Relaxed point defects in HfTi2O6 (Pbcn)

Each is one defect in a periodic cell, named by the atoms that it adds and removes. Nearby atoms may have rearranged, and its site needn't be the most stable one. Unless it was free, the lattice is the bulk crystal's, which may come from another functional.

One interstitial O atom (Hf16O97Ti32, charge -2), loosely relaxed in r2SCAN:
145
Lattice="0 -10.6573 0 0 -5.3287 9.9613 -14.2119 0 0" pbc="T T T"
O -12.939 -7.543 0.016
O -8.354 -4.923 0.048
O -12.969 -2.24 0.008
O -8.334 -10.265 0.065
O -5.97 -8.496 0.317
O -5.989 -3.161 0.303
O -1.144 -5.805 0.39
O -1.134 -0.444 0.39
O -10.781 -8.671 0.663
O -10.499 -6.008 0.674
O -10.837 -3.357 0.667
O -10.54 -0.664 0.668
Ti -4.709 -9.72 0.941
Ti -2.429 -7.065 0.98
Ti -4.735 -4.345 0.972
Ti -2.39 -1.654 1.044
Hf -7.109 -6.841 1.245
Hf -0.001 -4.154 1.241
Hf -7.082 -1.442 1.202
Hf -0.049 -9.435 1.281
Ti -11.814 -7.039 1.527
Ti -9.507 -4.362 1.515
Ti -11.816 -1.712 1.503
Ti -9.484 -9.689 1.559
O -3.739 -11.324 1.808
O -3.372 -8.688 1.758
O -3.719 -5.991 1.787
O -3.408 -3.324 1.815
O -13.078 -11.141 2.143
O -13.069 -5.818 2.147
O -8.239 -3.178 2.147
O -8.183 -8.532 2.179
O -5.981 -10.319 2.333
O -1.206 -7.63 2.372
O -5.875 -4.923 2.421
O -8.444 -11.179 2.479
O -12.888 -8.473 2.471
O -8.35 -5.775 2.532
O -12.971 -3.092 2.528
O -1.228 -2.26 2.462
O -5.936 -7.542 2.818
O -1.145 -4.856 2.833
O -6.002 -2.201 2.808
O -1.14 -10.194 2.884
O -10.715 -7.354 3.111
O -10.503 -9.998 3.194
O -10.509 -4.674 3.189
O -10.812 -2.017 3.155
Ti -4.715 -6.282 3.436
Ti -4.754 -11.613 3.46
Ti -2.396 -3.63 3.459
Ti -2.322 -8.931 3.61
Hf -14.179 -11.853 3.718
Hf -7.103 -3.855 3.735
Hf -6.988 -9.189 3.81
Hf -0.039 -6.459 3.785
Ti -9.508 -11.634 4
O -3.955 -9.923 4.038
Ti -11.836 -8.949 4.028
Ti -9.492 -6.314 4.012
Ti -11.818 -3.628 4.026
O -3.337 -7.253 4.222
O -3.391 -12.621 4.287
O -3.733 -4.628 4.261
O -8.235 -12.844 4.646
O -8.198 -7.527 4.621
O -13.116 -10.083 4.684
O -0.819 -8.121 4.714
O -13.132 -4.767 4.671
O -12.695 -7.338 4.842
O -5.889 -11.006 4.922
O -5.875 -5.71 4.884
O -1.242 -3.089 4.917
O -12.901 -12.819 4.981
O -8.346 -10.243 5.01
O -8.325 -4.918 5.049
O -1.082 -11.21 5.329
O -5.962 -3.107 5.309
O -5.892 -8.407 5.358
O -1.18 -5.762 5.377
O -2.517 -9.162 5.631
O -10.51 -11.325 5.677
O -10.787 -8.652 5.671
O -10.453 -5.993 5.69
O -10.797 -3.323 5.659
Ti -2.398 -12.381 5.942
Ti -4.494 -9.601 5.919
Ti -2.394 -7.157 5.942
Ti -4.71 -4.357 5.933
Hf -7.094 -12.112 6.216
Hf -0.238 -9.494 6.241
Hf -7.13 -6.757 6.207
Hf -0.083 -4.155 6.283
Ti -11.86 -12.327 6.524
Ti -9.515 -9.705 6.485
Ti -11.828 -7.019 6.474
Ti -9.503 -4.344 6.512
O -3.681 -11.262 6.749
O -3.66 -5.917 6.707
O -3.411 -13.941 6.77
O -8.216 -13.803 7.139
O -13.161 -11.173 7.147
O -8.275 -8.46 7.1
O -13.126 -5.854 7.144
O -3.803 -8.273 7.245
O -1.205 -12.976 7.372
O -5.807 -10.212 7.418
O -12.958 -8.483 7.389
O -1.225 -7.658 7.408
O -5.848 -4.96 7.367
O -12.923 -13.795 7.471
O -8.309 -11.053 7.543
O -8.342 -5.72 7.553
O -5.958 -12.848 7.796
O -6.134 -7.477 7.84
O -1.232 -10.226 7.89
O -1.174 -4.894 7.866
O -10.518 -10.014 8.147
O -10.802 -12.66 8.153
O -10.829 -7.341 8.165
O -10.517 -4.67 8.15
Ti -4.65 -6.463 8.293
Ti -2.436 -14.291 8.445
Ti -4.748 -11.596 8.422
Ti -2.455 -8.917 8.523
Hf -7.085 -14.585 8.709
Hf -7.136 -9.205 8.658
Hf -0.046 -6.511 8.747
Hf -0.071 -11.868 8.761
Ti -11.852 -8.968 8.924
Ti -11.826 -14.298 9
Ti -9.494 -11.647 9.006
Ti -9.512 -6.311 9.001
O -3.713 -15.348 9.227
O -3.388 -12.648 9.236
O -3.699 -10.016 9.328
O -3.366 -7.285 9.403
O -13.116 -15.482 9.629
O -8.235 -12.874 9.627
O -13.117 -10.167 9.597
O -8.275 -7.534 9.625
O -5.832 -5.775 9.828
O -1.213 -13.7 9.851
O -5.866 -11.108 9.911
O -1.235 -8.374 9.928

One interstitial O atom (Hf16O97Ti32, charge -1, atomic moments summing to 0.9 μB), loosely relaxed in r2SCAN:
145
Lattice="0 -10.6573 0 0 -5.3287 9.9613 -14.2119 0 0" pbc="T T T"
O -12.948 -7.566 0.045
O -12.989 -2.254 0.028
O -8.338 -10.265 0.079
O -8.345 -4.925 0.063
O -5.969 -8.473 0.32
O -5.984 -3.15 0.311
O -1.131 -5.808 0.372
O -1.138 -0.451 0.36
O -10.788 -8.667 0.675
O -10.494 -6.004 0.687
O -10.841 -3.35 0.675
O -10.528 -0.667 0.682
Ti -2.417 -7.035 0.947
Ti -4.713 -9.688 0.957
Ti -4.738 -4.347 0.969
Ti -2.394 -1.662 1.007
Hf -7.115 -6.816 1.244
Hf -14.192 -4.151 1.24
Hf -7.108 -1.44 1.214
Hf -0.032 -9.428 1.262
Ti -11.805 -7.039 1.535
Ti -9.516 -4.357 1.518
Ti -11.823 -1.703 1.51
Ti -9.491 -9.685 1.561
O -3.746 -11.33 1.773
O -3.369 -8.675 1.781
O -3.716 -5.995 1.785
O -3.41 -3.323 1.803
O -13.082 -11.131 2.147
O -13.062 -5.808 2.144
O -8.254 -3.149 2.14
O -8.203 -8.499 2.17
O -5.954 -10.3 2.345
O -1.207 -7.623 2.346
O -5.874 -4.925 2.422
O -1.242 -2.247 2.447
O -8.408 -11.129 2.522
O -12.913 -8.447 2.503
O -12.976 -3.076 2.542
O -8.337 -5.743 2.556
O -1.147 -10.188 2.848
O -5.947 -7.537 2.815
O -1.133 -4.859 2.823
O -6.009 -2.205 2.8
O -10.731 -7.346 3.132
O -10.503 -9.992 3.2
O -10.504 -4.665 3.192
O -10.818 -2.004 3.166
Ti -4.741 -11.642 3.427
Ti -4.713 -6.293 3.435
Ti -2.392 -3.636 3.44
Ti -2.337 -8.926 3.537
Hf -14.193 -11.85 3.719
Hf -7.127 -3.857 3.72
Hf -7.039 -9.199 3.778
Hf -0.022 -6.495 3.752
Ti -9.512 -11.633 4.015
Ti -11.836 -8.952 4.038
Ti -9.489 -6.311 4.021
Ti -11.818 -3.628 4.029
O -3.874 -9.969 4.051
O -3.346 -7.278 4.24
O -3.403 -12.646 4.275
O -3.719 -4.644 4.262
O -8.242 -12.848 4.646
O -8.203 -7.527 4.634
O -13.114 -10.104 4.685
O -0.872 -8.189 4.689
O -13.119 -4.786 4.656
O -5.87 -11.037 4.9
O -12.739 -7.376 4.881
O -5.855 -5.741 4.903
O -1.239 -3.08 4.901
O -12.933 -12.845 5.008
O -8.332 -10.256 5.04
O -8.318 -4.924 5.06
O -1.128 -11.163 5.303
O -5.91 -8.449 5.329
O -1.156 -5.774 5.348
O -5.971 -3.125 5.298
O -10.508 -11.319 5.683
O -10.784 -8.652 5.68
O -10.46 -5.988 5.688
O -10.805 -3.321 5.67
O -2.528 -9.091 5.804
Ti -2.403 -12.388 5.926
Ti -4.565 -9.671 5.87
Ti -2.381 -7.075 5.938
Ti -4.719 -4.356 5.919
Hf -7.1 -12.106 6.216
Hf -7.114 -6.774 6.221
Hf -0.203 -9.49 6.251
Hf -0.05 -4.128 6.259
Ti -11.851 -12.326 6.523
Ti -9.505 -9.695 6.501
Ti -11.82 -7.014 6.483
Ti -9.497 -4.343 6.512
O -3.693 -11.292 6.739
O -3.669 -5.946 6.744
O -3.407 -13.961 6.76
O -8.225 -13.792 7.138
O -13.146 -11.158 7.138
O -8.248 -8.462 7.114
O -13.107 -5.826 7.135
O -3.804 -8.443 7.189
O -1.212 -12.96 7.358
O -5.84 -10.252 7.384
O -12.971 -8.455 7.421
O -1.242 -7.636 7.416
O -5.854 -4.93 7.376
O -12.945 -13.763 7.505
O -8.319 -11.056 7.553
O -8.331 -5.721 7.557
O -5.964 -12.855 7.794
O -6.043 -7.494 7.829
O -1.16 -4.882 7.832
O -1.191 -10.24 7.894
O -10.811 -12.654 8.164
O -10.511 -10.004 8.158
O -10.828 -7.334 8.172
O -10.506 -4.667 8.157
Ti -2.421 -14.292 8.424
Ti -4.751 -11.609 8.411
Ti -4.689 -6.349 8.377
Ti -2.418 -8.971 8.525
Hf -7.1 -14.562 8.713
Hf -0.039 -11.89 8.745
Hf -7.118 -9.215 8.676
Hf -0.027 -6.504 8.728
Ti -11.849 -8.966 8.938
Ti -11.817 -14.297 9.005
Ti -9.496 -11.642 9.008
Ti -9.507 -6.308 9.004
O -3.715 -15.322 9.245
O -3.391 -12.651 9.228
O -3.695 -10.026 9.325
O -3.384 -7.294 9.34
O -13.101 -15.493 9.625
O -8.238 -12.869 9.627
O -13.1 -10.182 9.598
O -8.259 -7.532 9.615
O -1.214 -13.703 9.837
O -5.86 -5.741 9.84
O -5.876 -11.084 9.891
O -1.255 -8.401 9.932

One interstitial O atom (Hf16O97Ti32, charge -3, atomic moments summing to 0.9 μB), loosely relaxed in r2SCAN:
145
Lattice="0 -10.6573 0 0 -5.3287 9.9613 -14.2119 0 0" pbc="T T T"
O -12.93 -7.53 0.004
O -8.355 -4.918 0.043
O -12.957 -2.231 0.003
O -8.34 -10.257 0.058
O -5.968 -8.496 0.317
O -5.987 -3.158 0.303
O -1.148 -5.805 0.399
O -1.136 -0.44 0.399
O -10.779 -8.67 0.661
O -10.499 -6.006 0.672
O -10.832 -3.355 0.669
O -10.54 -0.661 0.667
Ti -4.71 -9.731 0.936
Ti -2.432 -7.074 0.991
Ti -4.733 -4.35 0.965
Ti -2.389 -1.659 1.049
Hf -7.105 -6.838 1.247
Hf -0.009 -4.154 1.244
Hf -7.071 -1.441 1.206
Hf -0.056 -9.438 1.295
Ti -11.815 -7.037 1.525
Ti -9.503 -4.362 1.516
Ti -11.811 -1.712 1.502
Ti -9.482 -9.686 1.559
O -3.367 -8.695 1.745
O -3.744 -11.329 1.803
O -3.721 -5.991 1.785
O -3.402 -3.33 1.813
O -13.073 -11.143 2.145
O -8.182 -8.535 2.181
O -13.07 -5.822 2.152
O -8.236 -3.184 2.153
O -5.985 -10.319 2.33
O -1.195 -7.636 2.376
O -5.887 -4.926 2.405
O -8.449 -11.185 2.47
O -12.88 -8.478 2.464
O -8.36 -5.783 2.526
O -12.967 -3.096 2.524
O -1.221 -2.267 2.463
O -5.941 -7.541 2.814
O -1.145 -4.858 2.837
O -5.999 -2.202 2.809
O -1.133 -10.201 2.886
O -10.717 -7.351 3.11
O -10.503 -9.997 3.193
O -10.513 -4.672 3.185
O -10.807 -2.016 3.154
Ti -4.714 -6.278 3.442
Ti -4.751 -11.605 3.471
Ti -2.397 -3.626 3.465
Ti -2.325 -8.927 3.626
Hf -14.182 -11.85 3.717
Hf -7.088 -3.852 3.741
Hf -6.976 -9.18 3.819
Hf -0.045 -6.458 3.797
Ti -9.505 -11.63 3.999
O -3.95 -9.928 4.032
Ti -11.835 -8.947 4.028
Ti -9.495 -6.31 4.014
Ti -11.818 -3.626 4.027
O -3.35 -7.267 4.192
O -3.384 -12.623 4.273
O -3.739 -4.628 4.257
O -8.232 -12.836 4.649
O -8.206 -7.519 4.622
O -13.109 -10.081 4.687
O -0.808 -8.127 4.722
O -13.13 -4.762 4.679
O -12.691 -7.334 4.839
O -5.905 -10.991 4.913
O -5.9 -5.68 4.863
O -1.233 -3.088 4.918
O -12.888 -12.808 4.97
O -8.355 -10.233 5.002
O -8.34 -4.904 5.038
O -1.072 -11.213 5.33
O -5.958 -3.093 5.31
O -5.913 -8.378 5.359
O -1.183 -5.761 5.375
O -2.516 -9.169 5.645
O -10.51 -11.328 5.676
O -10.785 -8.651 5.669
O -10.458 -5.992 5.692
O -10.793 -3.323 5.656
Ti -2.395 -12.382 5.949
Ti -4.49 -9.599 5.934
Ti -2.402 -7.19 5.94
Ti -4.705 -4.358 5.939
Hf -7.084 -12.107 6.216
Hf -0.241 -9.5 6.249
Hf -7.114 -6.763 6.204
Hf -0.099 -4.17 6.288
Ti -11.859 -12.334 6.523
Ti -9.517 -9.706 6.483
Ti -11.832 -7.023 6.476
Ti -9.501 -4.346 6.514
O -3.69 -11.278 6.745
O -3.684 -5.912 6.674
O -3.407 -13.944 6.773
O -8.214 -13.805 7.14
O -8.283 -8.462 7.103
O -13.155 -11.184 7.153
O -13.133 -5.867 7.153
O -3.806 -8.235 7.266
O -1.194 -12.992 7.378
O -5.817 -10.214 7.424
O -12.946 -8.498 7.383
O -1.213 -7.67 7.42
O -5.86 -4.963 7.358
O -12.913 -13.812 7.457
O -8.315 -11.057 7.537
O -8.35 -5.725 7.546
O -5.956 -12.85 7.799
O -6.149 -7.476 7.846
O -1.227 -10.241 7.892
O -1.181 -4.905 7.875
O -10.517 -10.014 8.149
O -10.521 -4.67 8.15
O -10.797 -12.662 8.151
O -10.827 -7.341 8.164
Ti -4.63 -6.47 8.273
Ti -4.741 -11.589 8.417
Ti -2.436 -14.285 8.454
Ti -2.465 -8.902 8.517
Hf -7.078 -14.587 8.71
Hf -7.132 -9.194 8.657
Hf -0.083 -11.859 8.762
Hf -0.062 -6.521 8.759
Ti -11.852 -8.966 8.924
Ti -11.832 -14.298 9
Ti -9.493 -11.646 9.005
Ti -9.511 -6.308 8.998
O -3.721 -15.355 9.213
O -3.381 -12.652 9.24
O -3.709 -10.021 9.323
O -3.353 -7.276 9.411
O -13.12 -15.475 9.634
O -8.233 -12.871 9.627
O -13.116 -10.161 9.603
O -8.278 -7.528 9.632
O -5.84 -5.772 9.823
O -1.205 -13.697 9.857
O -5.866 -11.112 9.913
O -1.219 -8.366 9.934

One interstitial Hf atom (Hf17O96Ti32, charge +4), loosely relaxed in r2SCAN:
145
Lattice="0 -10.6573 0 0 -5.3287 9.9613 -14.2119 0 0" pbc="T T T"
O -8.352 -4.914 0.037
O -8.374 -10.234 0.065
O -5.976 -8.407 0.34
O -1.2 -5.708 0.383
O -5.914 -3.052 0.387
O -1.226 -0.37 0.402
O -10.526 -5.947 0.606
O -10.806 -8.643 0.729
O -10.776 -3.286 0.712
O -10.564 -0.626 0.667
Ti -4.758 -9.656 0.957
Ti -2.43 -6.982 0.96
Ti -4.699 -4.328 0.998
Ti -2.437 -1.655 1.007
Hf -7.112 -6.764 1.222
Hf -0.066 -4.106 1.232
Hf -0.117 -9.437 1.289
Hf -7.101 -1.425 1.265
Ti -11.845 -6.948 1.425
Ti -9.447 -4.365 1.543
Ti -9.468 -9.686 1.557
Ti -11.86 -1.612 1.562
O -3.746 -11.284 1.8
O -3.411 -8.621 1.764
O -3.725 -5.952 1.791
O -3.372 -3.294 1.798
O -13.114 -5.81 2.136
O -8.225 -8.462 2.165
O -8.217 -3.142 2.154
O -13.124 -11.126 2.261
O -1.224 -7.605 2.346
O -5.921 -10.257 2.396
O -12.965 -8.416 2.45
O -5.881 -4.9 2.408
O -12.943 -3.115 2.443
O -1.214 -2.243 2.412
O -8.419 -11.112 2.522
O -8.346 -5.746 2.541
O -5.969 -7.498 2.815
O -1.154 -4.843 2.844
O -1.178 -10.174 2.898
O -5.975 -2.175 2.854
O -10.771 -7.32 3.104
O -10.512 -4.711 3.141
O -10.816 -2.031 3.146
O -10.536 -10.014 3.214
Ti -2.468 -8.926 3.405
Ti -4.734 -6.262 3.436
Ti -4.728 -11.617 3.467
Ti -2.392 -3.609 3.46
Hf -7.044 -9.126 3.731
Hf -0.055 -6.489 3.735
Hf -7.093 -3.844 3.745
Hf -0.078 -11.846 3.807
Ti -11.788 -8.777 3.82
Ti -11.879 -3.702 3.892
Ti -9.53 -11.683 3.991
Ti -9.465 -6.304 4.036
O -3.391 -12.625 4.3
O -3.738 -9.95 4.271
O -3.431 -7.296 4.279
O -3.707 -4.629 4.287
O -8.234 -12.849 4.64
O -13.151 -4.807 4.648
O -8.219 -7.522 4.694
O -13.099 -10.011 4.841
O -1.233 -8.221 4.785
O -5.865 -11.023 4.922
O -12.837 -7.418 4.897
O -5.865 -5.673 4.881
O -1.191 -2.97 4.87
O -12.877 -12.869 4.967
O -8.303 -10.245 4.991
O -8.314 -4.941 5.043
O -5.931 -8.405 5.329
O -1.203 -5.731 5.319
O -5.959 -3.092 5.322
O -1.199 -11.043 5.357
O -10.719 -3.485 5.548
O -10.72 -8.706 5.633
O -10.516 -11.454 5.699
O -10.48 -6.039 5.666
Ti -2.473 -6.955 5.922
Ti -4.718 -4.32 5.928
Ti -2.43 -12.349 5.968
Ti -4.722 -9.667 5.952
Hf -7.089 -12.143 6.21
Hf -0.415 -9.315 6.229
Hf -7.018 -6.738 6.246
Hf -0.138 -4.176 6.232
Ti -11.755 -12.987 6.522
Hf -11.863 -10.207 6.456
Ti -9.163 -9.588 6.469
Ti -11.853 -6.978 6.489
Ti -9.403 -4.456 6.552
O -3.313 -8.666 6.734
O -3.382 -13.965 6.773
O -3.721 -11.305 6.778
O -3.737 -5.954 6.778
O -8.219 -13.822 7.132
O -13.07 -11.505 7.236
O -8.093 -8.403 7.202
O -13.183 -5.952 7.168
O -12.916 -8.656 7.308
O -1.206 -7.62 7.336
O -1.178 -12.983 7.357
O -5.867 -10.225 7.408
O -5.903 -4.93 7.362
O -12.872 -14.097 7.457
O -8.361 -11.052 7.483
O -8.342 -5.781 7.549
O -5.97 -12.846 7.816
O -5.894 -7.512 7.83
O -1.215 -4.898 7.847
O -1.201 -10.207 7.873
O -10.561 -9.974 8.056
O -10.762 -12.767 8.152
O -10.841 -7.364 8.155
O -10.503 -4.727 8.164
Ti -2.424 -14.261 8.447
Ti -4.742 -11.608 8.424
Ti -2.447 -8.921 8.483
Ti -4.718 -6.253 8.451
Hf -7.099 -14.527 8.741
Hf -0.12 -11.864 8.801
Hf -7.004 -9.167 8.831
Hf -0.136 -6.48 8.796
Ti -9.5 -11.65 8.967
Ti -9.527 -6.337 9.03
Ti -11.78 -14.409 9.127
O -3.382 -12.609 9.245
Ti -11.793 -8.866 9.164
O -3.743 -15.269 9.271
O -3.738 -9.95 9.275
O -3.373 -7.278 9.265
O -8.245 -12.836 9.608
O -13.105 -10.117 9.618
O -13.148 -15.505 9.702
O -8.217 -7.512 9.65
O -1.195 -13.622 9.838
O -1.198 -8.276 9.848
O -12.901 -12.861 9.898
O -5.898 -10.981 9.873
O -12.935 -7.5 9.944
O -5.912 -5.659 9.862

One interstitial Hf atom (Hf17O96Ti32, charge +5, atomic moments summing to 0.9 μB), loosely relaxed in r2SCAN:
145
Lattice="0 -10.6573 0 0 -5.3287 9.9613 -14.2119 0 0" pbc="T T T"
O -8.357 -4.907 0.03
O -8.378 -10.225 0.059
O -5.974 -8.408 0.344
O -1.201 -5.719 0.385
O -5.912 -3.055 0.394
O -1.222 -0.379 0.405
O -10.531 -5.941 0.605
O -10.803 -8.637 0.726
O -10.772 -3.286 0.721
O -10.561 -0.624 0.675
Ti -2.444 -6.989 0.944
Ti -4.758 -9.663 0.961
Ti -4.701 -4.335 1.001
Ti -2.441 -1.658 1.002
Hf -7.099 -6.772 1.226
Hf -0.078 -4.11 1.234
Hf -0.12 -9.443 1.293
Hf -7.087 -1.431 1.274
Ti -11.857 -6.941 1.421
Ti -9.463 -9.678 1.546
Ti -9.434 -4.37 1.533
Ti -11.861 -1.611 1.56
O -3.749 -11.292 1.8
O -3.413 -8.63 1.768
O -3.729 -5.961 1.791
O -3.372 -3.299 1.8
O -13.134 -5.814 2.127
O -8.224 -8.464 2.173
O -8.214 -3.148 2.16
O -13.122 -11.131 2.272
O -1.229 -7.627 2.326
O -5.925 -10.272 2.393
O -12.958 -8.417 2.445
O -5.887 -4.914 2.404
O -12.937 -3.133 2.444
O -1.21 -2.264 2.399
O -8.423 -11.116 2.519
O -8.348 -5.756 2.537
O -5.965 -7.509 2.821
O -1.171 -4.854 2.841
O -1.182 -10.187 2.898
O -5.97 -2.185 2.862
O -10.769 -7.3 3.106
O -10.511 -4.71 3.142
O -10.811 -2.034 3.149
O -10.536 -10.013 3.203
Ti -2.47 -8.933 3.407
Ti -4.732 -6.269 3.438
Ti -4.725 -11.62 3.468
Ti -2.411 -3.607 3.465
Hf -7.035 -9.135 3.733
Hf -0.133 -6.482 3.694
Hf -7.079 -3.846 3.748
Hf -0.107 -11.867 3.789
Ti -11.744 -8.768 3.792
Ti -11.829 -3.672 3.871
Ti -9.513 -11.682 3.995
Ti -9.437 -6.303 4.041
O -3.383 -12.63 4.297
O -3.738 -9.958 4.269
O -3.42 -7.301 4.277
O -3.713 -4.635 4.286
O -8.234 -12.846 4.647
O -8.211 -7.523 4.701
O -13.115 -4.86 4.661
O -1.205 -8.214 4.777
O -12.895 -12.889 4.948
O -5.869 -11.021 4.916
O -13.09 -9.897 4.852
O -12.829 -7.313 4.879
O -5.871 -5.672 4.879
O -1.186 -2.985 4.864
O -8.311 -10.243 4.989
O -8.325 -4.93 5.035
O -5.925 -8.407 5.332
O -1.213 -5.727 5.32
O -5.957 -3.091 5.328
O -1.193 -11.057 5.353
O -10.715 -8.677 5.627
O -10.723 -3.474 5.55
O -10.549 -11.44 5.684
O -10.475 -6.033 5.674
Ti -4.72 -9.675 5.949
Ti -2.476 -6.958 5.926
Ti -4.722 -4.324 5.932
Ti -2.428 -12.357 5.971
Hf -7.08 -12.137 6.219
Hf -0.442 -9.329 6.248
Hf -7 -6.741 6.257
Hf -0.152 -4.184 6.254
Ti -11.759 -12.968 6.52
Hf -11.865 -10.179 6.463
Ti -9.159 -9.585 6.472
Ti -11.802 -6.947 6.563
Ti -9.402 -4.446 6.56
O -3.297 -8.681 6.722
O -3.379 -13.974 6.771
O -3.723 -11.315 6.774
O -3.742 -5.964 6.78
O -8.218 -13.817 7.135
O -13.101 -11.481 7.209
O -8.088 -8.401 7.207
O -13.171 -5.93 7.184
O -1.173 -13.005 7.349
O -12.922 -8.626 7.299
O -1.209 -7.621 7.338
O -5.875 -10.24 7.4
O -5.907 -4.941 7.36
O -12.882 -14.074 7.461
O -8.373 -11.056 7.479
O -8.344 -5.78 7.546
O -5.968 -12.853 7.819
O -5.887 -7.522 7.836
O -1.22 -10.219 7.886
O -1.219 -4.908 7.851
O -10.568 -9.962 8.05
O -10.766 -12.758 8.141
O -10.831 -7.364 8.172
O -10.513 -4.729 8.16
Ti -4.744 -11.609 8.421
Ti -2.431 -14.266 8.45
Ti -2.46 -8.923 8.487
Ti -4.717 -6.253 8.458
Hf -7.087 -14.522 8.739
Hf -0.129 -11.868 8.791
Hf -6.991 -9.167 8.831
Hf -0.142 -6.485 8.801
Ti -9.5 -11.651 8.97
Ti -9.506 -6.322 9.046
Ti -11.785 -14.4 9.125
O -3.385 -12.617 9.238
Ti -11.792 -8.878 9.182
O -3.745 -15.275 9.274
O -3.746 -9.957 9.275
O -3.376 -7.284 9.267
O -8.245 -12.833 9.612
O -13.11 -10.116 9.615
O -13.142 -15.504 9.707
O -8.214 -7.508 9.655
O -1.194 -13.627 9.831
O -1.195 -8.279 9.84
O -12.898 -12.849 9.89
O -5.904 -10.979 9.868
O -12.928 -7.496 9.947
O -5.918 -5.659 9.861

One interstitial Hf atom (Hf17O96Ti32, charge +3, atomic moments summing to 0.9 μB), loosely relaxed in r2SCAN:
145
Lattice="0 -10.6573 0 0 -5.3287 9.9613 -14.2119 0 0" pbc="T T T"
O -12.948 -2.173 0.008
O -8.369 -10.242 0.069
O -8.343 -4.922 0.055
O -5.98 -8.417 0.334
O -1.194 -5.708 0.38
O -5.924 -3.067 0.376
O -1.221 -0.375 0.398
O -10.521 -5.951 0.623
O -10.814 -8.651 0.725
O -10.782 -3.281 0.729
O -10.552 -0.631 0.672
Ti -4.761 -9.661 0.952
Ti -2.43 -6.978 0.95
Ti -4.705 -4.332 0.989
Ti -2.435 -1.657 0.999
Hf -7.121 -6.766 1.222
Hf -0.057 -4.096 1.231
Hf -0.1 -9.426 1.298
Hf -7.106 -1.431 1.261
Ti -11.852 -6.96 1.442
Ti -9.463 -4.36 1.542
Ti -9.481 -9.686 1.555
Ti -11.851 -1.61 1.572
O -3.742 -11.288 1.794
O -3.415 -8.622 1.756
O -3.725 -5.956 1.789
O -3.374 -3.298 1.793
O -13.109 -5.785 2.129
O -8.221 -3.137 2.149
O -8.23 -8.456 2.157
O -13.118 -11.11 2.261
O -1.239 -7.595 2.347
O -5.91 -10.253 2.404
O -5.876 -4.897 2.413
O -1.217 -2.239 2.41
O -8.396 -11.098 2.529
O -12.99 -8.375 2.457
O -12.951 -3.099 2.462
O -8.333 -5.732 2.557
O -5.974 -7.5 2.812
O -1.15 -4.84 2.838
O -5.976 -2.178 2.849
O -1.177 -10.17 2.891
O -10.766 -7.299 3.083
O -10.513 -10.011 3.209
O -10.506 -4.695 3.153
O -10.818 -2.019 3.16
Ti -2.47 -8.923 3.397
Ti -4.739 -6.269 3.435
Ti -4.726 -11.622 3.46
Ti -2.393 -3.613 3.454
Hf -7.07 -9.141 3.723
Hf -0.043 -6.495 3.717
Hf -7.111 -3.856 3.737
Hf -0.072 -11.842 3.8
Ti -11.777 -8.78 3.862
Ti -11.873 -3.687 3.906
Ti -9.521 -11.66 3.999
Ti -9.472 -6.314 4.028
O -3.391 -12.633 4.295
O -3.732 -9.956 4.261
O -3.433 -7.302 4.276
O -3.705 -4.636 4.284
O -8.243 -12.866 4.633
O -13.143 -4.804 4.649
O -8.222 -7.534 4.681
O -13.116 -10.017 4.841
O -1.236 -8.233 4.784
O -5.84 -11.053 4.933
O -12.855 -7.409 4.912
O -5.857 -5.701 4.893
O -1.193 -2.983 4.869
O -12.884 -12.862 4.97
O -8.277 -10.283 5.004
O -8.306 -4.955 5.057
O -5.943 -8.429 5.321
O -1.192 -5.739 5.311
O -5.967 -3.113 5.314
O -1.204 -11.054 5.351
O -10.71 -8.666 5.617
O -10.725 -3.468 5.56
O -10.515 -11.441 5.711
O -10.483 -6.02 5.666
Ti -4.72 -9.675 5.94
Ti -2.463 -6.958 5.916
Ti -4.723 -4.332 5.925
Ti -2.43 -12.36 5.964
Hf -7.1 -12.15 6.198
Hf -0.408 -9.33 6.221
Hf -7.045 -6.756 6.243
Hf -0.128 -4.178 6.232
Ti -11.76 -12.937 6.525
Hf -11.853 -10.153 6.456
Ti -9.192 -9.632 6.493
Ti -11.852 -6.96 6.482
Ti -9.415 -4.446 6.548
O -3.312 -8.672 6.728
O -3.381 -13.975 6.77
O -3.713 -11.312 6.775
O -3.731 -5.963 6.775
O -8.221 -13.816 7.128
O -13.06 -11.481 7.232
O -8.121 -8.395 7.211
O -13.182 -5.936 7.173
O -12.927 -8.635 7.32
O -1.207 -7.621 7.334
O -1.177 -12.983 7.356
O -5.844 -10.212 7.416
O -5.895 -4.925 7.37
O -12.873 -14.08 7.456
O -8.314 -11.066 7.519
O -8.333 -5.764 7.56
O -5.967 -12.845 7.806
O -5.904 -7.512 7.822
O -1.212 -4.899 7.844
O -1.201 -10.209 7.869
O -10.55 -9.98 8.083
O -10.756 -12.762 8.158
O -10.845 -7.358 8.155
O -10.503 -4.725 8.164
Ti -2.42 -14.264 8.446
Ti -4.745 -11.611 8.418
Ti -4.723 -6.258 8.443
Ti -2.449 -8.924 8.475
Hf -7.11 -14.53 8.734
Hf -0.11 -11.858 8.794
Hf -7.022 -9.173 8.809
Hf -0.132 -6.483 8.798
Ti -9.501 -11.645 8.981
Ti -9.522 -6.337 9.025
Ti -11.79 -14.4 9.111
O -3.381 -12.612 9.239
Ti -11.8 -8.863 9.155
O -3.74 -15.273 9.266
O -3.731 -9.956 9.275
O -3.378 -7.283 9.26
O -8.249 -12.845 9.612
O -13.114 -10.114 9.612
O -13.146 -15.503 9.699
O -8.224 -7.518 9.653
O -1.193 -13.624 9.84
O -1.202 -8.28 9.844
O -12.901 -12.857 9.892
O -5.892 -10.998 9.877
O -5.905 -5.674 9.867
